Relaxed structures from a DFT study of one Kr atom on free-standing graphene with a six-atom hole (one ring) whose 6 rim atoms are replaced by N

They can include metastable forms, forms that only their symmetry keeps from distorting, and reference structures, such as a clean host or a free molecule. Many lattices were held, and may come from another functional. Learned potentials proposed many of the starting structures, and made any amorphous part.

A sheet (60 C, 1 Kr and 6 N atoms), relaxed in r2SCAN+rVV10:
67
Lattice="14.7365 0 0 -7.3683 12.7622 0 0 0 14" pbc="T T F"
C 3.617 0.741 5.867
C 6.131 0.705 5.874
C 8.604 0.705 5.875
C 11.118 0.741 5.869
N 2.458 1.418 5.863
C 4.886 1.409 5.872
C 7.367 1.409 5.875
C 9.848 1.409 5.873
N 12.277 1.417 5.864
N -0.001 2.837 5.863
C 2.452 2.759 5.867
C 4.897 2.826 5.874
C 7.367 2.835 5.876
C 9.838 2.826 5.874
C 12.283 2.759 5.868
C -1.166 3.503 5.868
C 1.164 3.502 5.867
C 3.666 3.525 5.872
C 6.138 3.542 5.876
C 8.597 3.542 5.876
C 11.069 3.524 5.873
C -1.222 4.936 5.873
C 1.22 4.936 5.872
C 3.677 4.955 5.874
C 6.14 4.96 5.876
C 8.594 4.96 5.876
C 11.057 4.955 5.874
C -2.455 5.662 5.874
C -0.001 5.654 5.874
C 2.453 5.662 5.874
C 4.905 5.673 5.875
C 7.367 5.672 5.876
C 9.829 5.673 5.875
C -2.463 7.084 5.875
C -0.001 7.086 5.875
C 2.461 7.084 5.875
C 4.913 7.096 5.875
C 7.367 7.104 5.874
C 9.821 7.096 5.875
C -3.691 7.803 5.874
C -1.228 7.798 5.876
C 1.226 7.797 5.876
C 3.689 7.803 5.875
C 6.146 7.821 5.874
C 8.588 7.821 5.873
C -3.703 9.233 5.873
C -1.231 9.216 5.876
C 1.229 9.216 5.876
C 3.701 9.233 5.874
C 6.202 9.255 5.869
C 8.532 9.255 5.868
C -2.471 9.932 5.874
C -0.001 9.923 5.876
C 2.469 9.932 5.874
N 7.367 9.92 5.864
C -4.917 9.999 5.868
C 4.915 9.998 5.869
N -4.91 11.34 5.863
C -2.482 11.348 5.873
C -0.001 11.349 5.875
C 2.48 11.348 5.873
N 4.908 11.34 5.865
C -3.752 12.017 5.867
C 3.749 12.017 5.869
C -1.237 12.053 5.874
C 1.235 12.053 5.875
Kr -7.357 12.759 8.137

A sheet (60 C, 1 Kr and 6 N atoms), relaxed in r2SCAN+rVV10:
67
Lattice="14.7365 0 0 -7.3683 12.7622 0 0 0 14" pbc="T T F"
Kr 7.34 12.754 5.873
C 3.617 0.743 8.12
C 6.131 0.707 8.115
C 8.604 0.707 8.116
C 11.118 0.743 8.122
N 2.458 1.42 8.124
C 4.886 1.412 8.116
C 7.367 1.411 8.115
C 9.848 1.412 8.117
N 12.277 1.419 8.127
N -0.001 2.84 8.125
C 2.452 2.761 8.12
C 4.897 2.828 8.116
C 7.367 2.837 8.115
C 9.838 2.828 8.116
C 12.283 2.761 8.122
C -1.166 3.505 8.121
C 1.164 3.505 8.121
C 3.666 3.527 8.116
C 6.137 3.544 8.114
C 8.597 3.544 8.115
C 11.069 3.527 8.117
C -1.222 4.938 8.117
C 1.22 4.939 8.116
C 3.677 4.957 8.115
C 6.14 4.962 8.114
C 8.594 4.962 8.115
C 11.057 4.957 8.116
C -2.455 5.664 8.115
C -0.001 5.656 8.116
C 2.453 5.664 8.115
C 4.905 5.675 8.115
C 7.367 5.674 8.114
C 9.829 5.675 8.115
C -2.463 7.086 8.115
C -0.001 7.088 8.114
C 2.461 7.087 8.114
C 4.914 7.098 8.115
C 7.367 7.106 8.116
C 9.821 7.098 8.115
C -3.691 7.805 8.115
C -1.228 7.8 8.114
C 1.226 7.8 8.114
C 3.689 7.805 8.115
C 6.146 7.823 8.117
C 8.588 7.824 8.117
C -3.703 9.235 8.117
C -1.231 9.218 8.114
C 1.229 9.218 8.114
C 3.701 9.235 8.117
C 6.202 9.257 8.121
C 8.532 9.257 8.121
C -2.471 9.934 8.116
C -0.001 9.925 8.114
C 2.469 9.934 8.116
N 7.367 9.922 8.125
C -4.917 10.001 8.121
C 4.915 10.001 8.122
N -4.91 11.342 8.124
N 4.908 11.342 8.127
C -2.482 11.35 8.117
C -0.001 11.351 8.115
C 2.48 11.35 8.117
C -3.751 12.019 8.12
C 3.749 12.019 8.122
C -1.237 12.055 8.115
C 1.235 12.055 8.116
